Relaxed point defects in AgCdInS3 (Cc)

Each is one defect in a periodic cell, named by the atoms that it adds and removes. Nearby atoms may have rearranged, and its site needn't be the most stable one. Unless it was free, the lattice is the bulk crystal's, which may come from another functional.

In in place of one S atom (Ag8Cd8In9S23, charge -1), loosely relaxed in r2SCAN:
48
Lattice="-0.0143 -7.1719 6.7412 -0.0143 7.1719 6.7412 -12.3912 0 0.0047" pbc="T T T"
S -6.138 -1.28 2.483
S -10.265 -1.1 2.489
S -1.897 -1.429 2.579
S -8.274 2.393 2.578
S -0.038 2.306 2.665
In -4.157 2.13 2.781
In -4.061 -2.348 3.283
In -10.357 1.261 3.325
Cd -8.218 -2.373 3.438
Ag -12.172 -2.489 3.565
Ag -6.56 0.827 3.65
Cd -1.952 0.877 3.662
S -6.303 -5.918 5.709
S -4.13 -2.463 5.757
S -10.259 1.14 5.842
S -10.353 -6.007 5.896
S -2.184 -5.892 5.858
S -8.328 4.822 5.911
S -8.31 -2.319 5.977
S -6.086 1.307 6.013
S -12.359 4.845 5.952
S -4.098 4.886 6.01
S -12.379 -2.391 6.062
S -1.958 1.166 6.209
In -4.004 2.493 6.625
Cd -8.235 -4.765 6.74
In -10.382 -1.203 6.732
In -10.359 5.968 6.707
Ag -6.24 6.128 6.674
In -4.338 -4.855 6.777
Ag -6.069 -1.178 6.769
Cd -8.209 2.439 6.759
Cd -1.993 6.128 6.795
Ag -0.106 -4.844 6.869
Cd -2.136 -1.287 6.887
Ag -12.236 2.495 6.85
S -4.064 2.491 9.146
S -10.395 -1.159 9.251
S -6.312 -0.99 9.269
S -8.419 2.439 9.286
S -2.279 -1.277 9.403
S -12.347 2.342 9.362
Ag -6.167 1.419 9.963
Ag -0.119 -2.412 10.148
Cd -8.237 -2.315 10.092
Cd -2.058 1.142 10.085
In -10.374 1.189 10.12
In -4.462 -2.383 10.151

In in place of one S atom (Ag8Cd8In9S23, charge -3), loosely relaxed in r2SCAN:
48
Lattice="-0.0143 -7.1719 6.7412 -0.0143 7.1719 6.7412 -12.3912 0 0.0047" pbc="T T T"
S -6.276 -1.527 2.425
S -1.99 -1.394 2.533
S -10.298 -0.827 2.46
S -7.338 2.31 2.541
S -0.557 2.286 2.567
In -4.702 2.195 2.653
In -10.413 2.012 3.124
In -4.121 -2.386 3.216
Ag -12.118 -2.308 3.444
Cd -8.501 -2.319 3.437
Cd -2.469 0.934 3.526
Ag -6.137 0.252 4.072
S -6.16 -5.941 5.59
S -4.096 -2.457 5.696
S -2.066 -5.931 5.781
S -10.319 1.069 5.784
S -10.24 -5.983 5.894
S -12.318 4.84 5.92
S -8.337 4.828 5.871
S -4.09 4.882 5.924
S -12.352 -2.389 5.979
S -8.359 -2.397 5.979
S -2.041 1.215 6.068
S -6.198 1.318 6.246
In -4.077 2.498 6.589
In -4.175 -4.88 6.705
Ag -6.11 -1.284 6.748
Cd -8.426 2.446 6.719
Ag -6.24 6.149 6.653
Cd -1.974 6.083 6.738
Cd -8.014 -4.827 6.837
In -10.384 -1.181 6.774
Cd -2.085 -1.247 6.771
Ag -12.241 2.43 6.787
In -10.341 5.995 6.76
Ag -12.364 -4.838 6.885
S -4.058 2.461 9.112
S -10.34 -1.242 9.302
S -2.191 -1.159 9.296
S -6.284 -0.985 9.265
S -12.289 2.423 9.343
S -8.499 2.472 9.272
Ag -6.26 1.456 9.844
Cd -8.121 -2.538 10.022
In -4.315 -2.338 10.011
Cd -2.003 1.231 10.011
Ag -0.136 -2.526 10.09
In -10.378 1.136 10.118

In in place of one S atom (Ag8Cd8In9S23, charge +2, atomic moments summing to 0.6 μB), relaxed in r2SCAN:
48
Lattice="-0.0143 -7.1719 6.7412 -0.0143 7.1719 6.7412 -12.3912 0 0.0047" pbc="T T T"
S -4.139 2.504 2.435
S -10.383 -1.145 2.522
S -2.052 -1.327 2.649
S -6.141 -1.221 2.578
S -8.265 2.326 2.584
In -10.437 1.297 3.246
In -4.193 -2.442 3.32
Cd -8.247 -2.356 3.361
Ag -6.139 1.174 3.408
Ag -12.291 -2.539 3.617
Cd -2.601 0.904 3.555
S -4.131 -2.468 5.833
S -10.316 1.146 5.812
S -10.226 -6.099 5.853
S -6.171 -5.992 5.922
Ag -12.35 -4.8 5.871
S -8.294 -2.388 5.913
S -6.146 1.185 5.928
S -4.119 4.72 5.9
S -2.138 -6.025 5.985
S -2.088 1.28 5.954
S -12.361 4.745 5.975
S -8.297 4.79 5.977
S -12.375 -2.334 6.189
In -4.204 -4.816 6.651
In -10.255 -1.164 6.691
Cd -2.16 -1.125 6.739
Cd -8.218 2.37 6.733
In -4.199 2.367 6.735
Cd -8.17 -4.761 6.797
Ag -6.193 -1.199 6.785
In -10.344 5.887 6.762
Cd -2.032 5.902 6.834
Ag -6.188 5.984 6.807
Ag -12.29 2.36 6.872
In -0.343 -4.126 8.639
S -10.249 -1.193 9.217
S -4.13 2.386 9.239
S -6.187 -1.224 9.307
S -2.175 -1.244 9.294
S -8.29 2.394 9.284
S -12.336 2.29 9.399
In -10.251 1.175 10.063
Ag -6.228 1.162 10.146
Cd -2.076 1.164 10.142
Cd -8.173 -2.468 10.188
In -4.23 -2.346 10.154
Ag -12.381 -1.849 10.334

In in place of one S atom (Ag8Cd8In9S23, charge -2, atomic moments summing to 0.6 μB), loosely relaxed in r2SCAN:
48
Lattice="-0.0143 -7.1719 6.7412 -0.0143 7.1719 6.7412 -12.3912 0 0.0047" pbc="T T T"
S -6.223 -1.473 2.45
S -10.308 -0.865 2.452
S -7.447 2.332 2.528
S -0.471 2.345 2.547
S -2.033 -1.321 2.587
In -4.799 2.262 2.594
In -10.363 1.873 3.121
In -4.109 -2.42 3.279
Ag -12.165 -2.314 3.435
Cd -8.467 -2.315 3.413
Cd -2.38 1.06 3.468
Ag -6.156 0.279 4.083
S -2.07 -5.956 5.804
S -4.105 -2.524 5.755
S -10.334 1.083 5.773
S -10.253 -5.978 5.881
S -12.316 4.826 5.934
S -8.327 4.831 5.868
S -12.361 -2.373 5.967
S -8.344 -2.373 5.957
S -2.083 1.199 6.024
S -4.09 4.893 5.996
S -6.183 1.329 6.229
In -4.068 2.503 6.647
In -4.212 -4.987 6.652
Ag -6.114 -1.273 6.735
In -10.383 -1.183 6.75
Cd -8.436 2.45 6.707
In -10.336 6 6.739
Ag -6.266 6.167 6.677
Ag -12.365 -4.81 6.845
Cd -8.046 -4.806 6.79
Cd -2.096 -1.26 6.774
Ag -12.275 2.412 6.779
Cd -1.939 6.068 6.786
S -4.046 2.44 9.152
S -10.319 -1.224 9.279
S -2.194 -1.209 9.308
S -6.208 -1.04 9.262
S -12.309 2.414 9.332
S -8.48 2.476 9.257
Ag -6.268 1.398 9.785
Cd -8.122 -2.479 10.027
Cd -1.983 1.182 10.03
Ag -0.087 -2.478 10.116
In -10.376 1.154 10.104
In -4.275 -2.34 10.155
S -6.223 1.208 12.288

In in place of one Ag atom (Ag7Cd8In9S24, charge +2), loosely relaxed in r2SCAN:
48
Lattice="-0.0143 -7.1719 6.7412 -0.0143 7.1719 6.7412 -12.3912 0 0.0047" pbc="T T T"
S -10.336 -1.167 2.491
S -12.359 2.335 2.487
S -4.123 2.47 2.472
S -6.17 -1.204 2.566
S -2.105 -1.224 2.579
S -8.306 2.386 2.567
In -4.182 -2.375 3.297
In -10.284 1.173 3.318
Ag -12.394 -2.404 3.414
Cd -8.21 -2.411 3.364
Ag -6.177 1.184 3.407
Cd -2.127 1.165 3.39
S -4.123 -2.441 5.819
S -10.365 1.125 5.824
S -10.392 -5.994 5.883
S -6.141 -5.97 5.911
S -8.309 -2.384 5.919
S -6.185 1.226 5.927
S -2.105 1.228 5.924
S -4.122 4.737 5.85
S -12.377 4.79 5.893
S -2.063 -5.924 5.961
S -12.378 -2.424 5.993
S -8.327 4.832 5.954
In -4.216 -4.747 6.723
In -10.289 -1.205 6.72
Cd -8.241 2.403 6.748
In -4.184 2.37 6.684
In -10.391 5.887 6.729
Cd -8.16 -4.762 6.777
In -0.016 -4.759 6.76
Ag -6.187 -1.168 6.761
Cd -2.136 -1.151 6.787
Ag -12.396 2.418 6.812
Cd -2.039 5.899 6.787
Ag -6.181 5.985 6.792
S -10.336 -1.143 9.219
S -4.132 2.442 9.204
S -6.193 -1.216 9.286
S -2.131 -1.239 9.319
S -8.328 2.35 9.306
S -12.398 2.385 9.346
In -10.384 1.231 10.004
Ag -12.394 -2.402 10.114
In -4.209 -2.348 10.084
Ag -6.188 1.173 10.12
Cd -2.074 1.178 10.06
Cd -8.234 -2.375 10.152

In in place of one Cd atom (Ag8Cd7In9S24, charge +1), loosely relaxed in r2SCAN:
48
Lattice="-0.0143 -7.1719 6.7412 -0.0143 7.1719 6.7412 -12.3912 0 0.0047" pbc="T T T"
S -10.301 -1.16 2.482
S -8.325 2.362 2.497
S -4.124 2.45 2.474
S -6.173 -1.205 2.579
S -2.12 -1.221 2.573
S -12.373 2.36 2.562
In -4.166 -2.373 3.314
In -10.399 1.188 3.317
Ag -12.386 -2.41 3.396
Cd -8.215 -2.408 3.367
Ag -6.176 1.202 3.41
Cd -2.049 1.184 3.401
S -4.137 -2.441 5.833
S -10.293 1.121 5.829
S -4.141 4.729 5.849
S -10.276 -6.011 5.867
S -2.155 -5.96 5.934
S -12.384 -2.372 5.928
S -6.186 1.208 5.928
S -2.124 1.232 5.947
S -12.373 4.818 5.935
S -8.318 4.799 5.928
S -6.233 -5.916 5.966
S -8.327 -2.433 5.968
In -4.16 -4.766 6.714
In -10.41 -1.218 6.713
In -4.183 2.367 6.695
In -10.366 5.919 6.714
In -8.256 -4.783 6.752
Ag -0.026 -4.759 6.772
Ag -6.187 -1.181 6.784
Cd -2.057 -1.18 6.759
Ag -12.369 2.405 6.77
Cd -8.228 2.393 6.769
Ag -6.195 5.979 6.793
Cd -2.056 5.974 6.77
S -10.331 -1.14 9.222
S -4.151 2.443 9.214
S -6.18 -1.224 9.311
S -2.131 -1.224 9.307
S -12.39 2.361 9.309
S -8.321 2.357 9.324
In -10.384 1.228 10.038
Ag -12.401 -2.412 10.145
Cd -8.245 -2.37 10.126
In -4.172 -2.366 10.076
Ag -6.202 1.167 10.146
Cd -2.073 1.186 10.121

In in place of one Cd atom (Ag8Cd7In9S24, charge -1), relaxed in r2SCAN:
48
Lattice="-0.0143 -7.1719 6.7412 -0.0143 7.1719 6.7412 -12.3912 0 0.0047" pbc="T T T"
S -10.401 -1.1 2.444
S -4.132 2.446 2.44
S -6.168 -1.254 2.571
S -2.141 -1.228 2.553
S -12.383 2.363 2.596
S -8.326 2.318 2.867
Cd -8.32 -2.371 3.292
In -4.172 -2.387 3.332
Ag -12.394 -2.399 3.431
Ag -6.147 1.13 3.422
In -10.403 1.219 3.423
Cd -2.065 1.186 3.366
S -10.32 -6.082 5.793
S -4.117 -2.499 5.845
S -8.325 -1.968 5.761
S -4.114 4.701 5.826
S -10.492 1.229 5.93
S -2.184 1.156 5.907
S -0.047 4.771 5.927
S -1.934 -5.922 5.987
S -12.375 -2.351 5.959
S -6.176 1.22 5.976
S -8.368 4.826 6.012
In -4.056 -4.873 6.664
In -7.927 -4.674 6.731
In -10.392 -1.143 6.68
Cd -8.299 2.366 6.685
In -4.178 2.372 6.7
In -10.458 5.961 6.673
Cd -2.074 6.006 6.74
Ag -12.175 -4.715 6.825
Ag -6.141 -1.199 6.798
Cd -2.064 -1.224 6.778
Ag -0.183 2.413 6.839
Ag -6.21 5.938 6.815
S -10.335 -1.161 9.196
S -4.119 2.442 9.212
S -6.244 -1.273 9.305
S -2.169 -1.221 9.321
S -8.394 2.374 9.261
S -0.035 2.365 9.346
Ag -6.287 1.192 10.014
Ag -12.394 -2.392 10.142
In -4.223 -2.375 10.061
In -10.422 1.186 10.058
Cd -8.291 -2.423 10.206
Cd -2.079 1.172 10.194
S -5.806 0.953 12.461

Ag in place of one Cd atom (Ag17Cd15In16S48, charge -1), relaxed in r2SCAN:
96
Lattice="-12.3912 7.1719 0.0047 12.3912 7.1719 -0.0047 0.0286 7.1719 -13.4824" pbc="T T T"
Ag 0.064 9.571 -13.462
Ag 6.221 13.142 -13.467
Ag -6.154 13.195 -13.467
Cd -2.006 13.163 -13.475
Cd 4.176 16.738 -13.482
Cd -2.008 20.314 -13.477
Ag 4.149 9.558 -13.447
Ag 0.046 16.745 -13.448
S -4.089 9.611 -11.016
S -10.297 13.213 -11.022
S 2.106 13.198 -11.028
S -4.088 16.783 -11.019
S 0.054 9.523 -10.918
S 4.121 9.523 -10.907
S -6.146 13.112 -10.922
S -2.095 13.114 -10.918
S 6.239 13.118 -10.92
S 10.291 13.114 -10.925
S 0.052 16.702 -10.91
S 4.099 16.705 -10.925
In 2.092 8.41 -10.172
In -4.147 11.969 -10.166
In 8.238 11.963 -10.179
In 2.055 15.542 -10.175
Cd -2.006 8.354 -10.104
Ag 0.05 11.927 -10.096
Cd 4.174 11.903 -10.122
Cd -8.227 11.955 -10.114
Ag -6.16 15.52 -10.092
Cd -2.023 15.531 -10.107
Ag 6.235 15.517 -10.094
Ag 0.046 19.112 -10.095
S 8.295 11.892 -7.652
S 2.096 15.477 -7.655
S 0.042 4.807 -7.553
S 2.086 8.305 -7.634
S -4.096 11.895 -7.644
S -8.303 11.977 -7.558
S 0.042 11.982 -7.553
S 4.093 11.985 -7.553
S -2.105 15.564 -7.551
S -6.155 8.398 -7.549
S -2.106 8.392 -7.549
S 6.242 8.39 -7.547
In 2.045 5.955 -6.788
In -4.152 9.54 -6.786
In 8.24 9.538 -6.789
In 2.049 13.125 -6.789
Cd -2.023 5.98 -6.726
Cd -8.226 9.568 -6.717
Ag 0.032 9.577 -6.714
Cd 4.166 9.568 -6.745
Ag -6.166 13.157 -6.715
Cd -2.022 13.154 -6.722
Ag 6.23 13.162 -6.722
Ag 0.036 16.745 -6.723
S 2.09 6.025 -4.274
S -4.107 9.615 -4.273
S 8.285 9.614 -4.27
S 2.085 13.197 -4.277
S 0.037 2.358 -4.191
S -6.164 5.945 -4.183
S -2.113 5.944 -4.175
S 6.222 5.935 -4.186
S -8.315 9.528 -4.182
S 0.032 9.528 -4.178
S 4.084 9.532 -4.187
S -2.115 13.116 -4.174
In -4.166 4.803 -3.413
In -10.357 8.383 -3.379
In 2.038 8.382 -3.419
Cd 10.372 8.36 -3.357
Cd 4.161 11.945 -3.352
In -4.168 11.972 -3.406
Ag 0.029 4.757 -3.336
Cd 4.161 4.758 -3.308
Ag 6.217 8.338 -3.345
Ag -6.175 8.35 -3.317
Cd -2.034 8.358 -3.343
Ag 0.026 11.932 -3.338
S -4.116 4.724 -0.897
S -10.315 8.317 -0.902
S 2.068 8.317 -0.908
S -4.113 11.886 -0.897
S 0.026 4.812 -0.8
S 4.087 4.795 -0.8
S -6.2 8.393 -0.81
S -2.11 8.402 -0.8
S 6.22 8.388 -0.806
S 10.274 8.39 -0.808
S 0.028 11.966 -0.802
S 4.074 11.979 -0.806
In 2.068 5.933 -0.081
In -4.214 9.5 -0.074
In 8.224 9.536 -0.061
In 2.024 13.162 -0.075
